Relaxed structures: Cmc21 K2S3(110) on I4/mcm SrS2(100)

1 cell of K2S3(110) on 1 of SrS2(100), with [1-10] along [010]; the film is strained by +3.9% and −0.4% in the plane and −0.8% along its normal. The learned potential PET-MAD placed the film on the substrate, for up to three pairs of terminations. DFT then relaxed up to 6 Å on each side of the interface, with the rest of the substrate held and the rest of the film rigid, and the same atoms of each slab alone.

The interface (16 K, 48 S and 12 Sr atoms), relaxed in r2SCAN+rVV10:
76
Lattice="6.1029 0 0 0 7.6353 0 0 0 56" pbc="T T F"
S 0.892 0 7.557
S 5.217 3.818 7.557
Sr 3.053 1.91 8.453
Sr 3.056 5.727 8.452
S 5.442 0 8.988
S 0.667 3.82 8.992
S 2.351 0.002 10.673
S 3.755 3.818 10.675
Sr 0.003 1.909 11.371
Sr 0 5.726 11.372
S 3.831 0.003 12.177
S 2.275 3.819 12.177
S 0.743 0 13.707
S 5.359 3.818 13.707
Sr 3.051 1.909 14.451
Sr 3.051 5.727 14.451
S 5.359 0 15.194
S 0.743 3.818 15.194
S 2.308 0 16.759
S 3.795 3.818 16.759
Sr 0 1.909 17.502
Sr 0 5.727 17.502
S 3.795 0 18.246
S 2.308 3.818 18.246
S 0.766 7.633 19.749
S 5.343 3.822 19.814
Sr 3.059 1.912 20.568
Sr 3.059 5.721 20.576
S 0.71 3.843 21.327
S 5.402 7.617 21.264
S 2.306 7.631 22.786
S 3.739 3.81 23.092
Sr 0.045 1.855 23.48
Sr 0.025 5.8 23.605
S 3.867 7.568 24.195
S 2.129 3.824 24.488
S 0.13 0.336 26.2
K 3.281 1.719 26.503
S 1.539 6.938 27.378
K 0.676 3.531 27.95
S 3.71 4.327 28.24
S 1.947 0.473 29.053
K 5.049 7.151 29.134
S 4.323 3.123 29.835
S 5.727 4.277 30.876
K 2.601 5.531 31.118
K 1.437 1.696 31.935
S 4.459 0.452 32.142
S 5.808 6.906 33.212
K 4.993 3.391 33.805
S 1.911 4.268 34.011
S 0.326 0.462 34.81
K 3.342 7.208 35.016
S 2.533 3.092 35.62
S 3.88 4.286 36.678
K 0.8 5.514 36.884
K 5.731 1.696 37.747
S 2.65 0.452 37.953
S 3.999 6.906 39.023
K 3.184 3.391 39.616
S 0.102 4.268 39.822
S 4.62 0.462 40.621
K 1.533 7.208 40.827
S 0.724 3.092 41.431
S 2.071 4.286 42.489
K 5.094 5.514 42.695
K 3.943 1.713 43.534
S 0.892 0.46 43.759
S 2.261 6.929 44.834
K 1.42 3.37 45.483
S 4.447 4.26 45.566
S 2.808 0.458 46.484
K 5.832 7.312 46.587
S 5.081 3.299 47.312
K 3.063 5.394 48.307
S 0.024 4.695 48.433

The strained slab of Cmc21 K2S3(110) alone (16 K and 24 S atoms), relaxed in r2SCAN+rVV10:
40
Lattice="6.1029 0 0 0 7.6353 0 0 0 35.84" pbc="T T F"
S 0.406 0.813 6.822
K 3.489 1.567 6.931
S 1.502 7.077 7.934
K 0.727 3.469 8.628
S 3.748 4.269 8.759
S 2.113 0.437 9.672
K 5.143 7.16 9.757
S 4.323 3.096 10.398
S 5.689 4.281 11.461
K 2.633 5.513 11.696
K 1.464 1.696 12.531
S 4.487 0.451 12.737
S 5.836 6.905 13.807
K 5.02 3.391 14.4
S 1.939 4.268 14.606
S 0.353 0.462 15.405
K 3.37 7.208 15.611
S 2.56 3.091 16.216
S 3.908 4.285 17.273
K 0.828 5.513 17.479
K 5.758 1.696 18.342
S 2.678 0.451 18.548
S 4.027 6.905 19.618
K 3.212 3.391 20.212
S 0.13 4.268 20.417
S 4.647 0.462 21.216
K 1.561 7.208 21.423
S 0.751 3.091 22.027
S 2.099 4.285 23.084
K 5.122 5.513 23.29
K 3.971 1.713 24.13
S 0.919 0.459 24.354
S 2.288 6.928 25.429
K 1.448 3.37 26.078
S 4.475 4.259 26.161
S 2.836 0.457 27.079
K 5.859 7.311 27.183
S 5.109 3.298 27.907
K 3.09 5.393 28.903
S 0.051 4.694 29.028
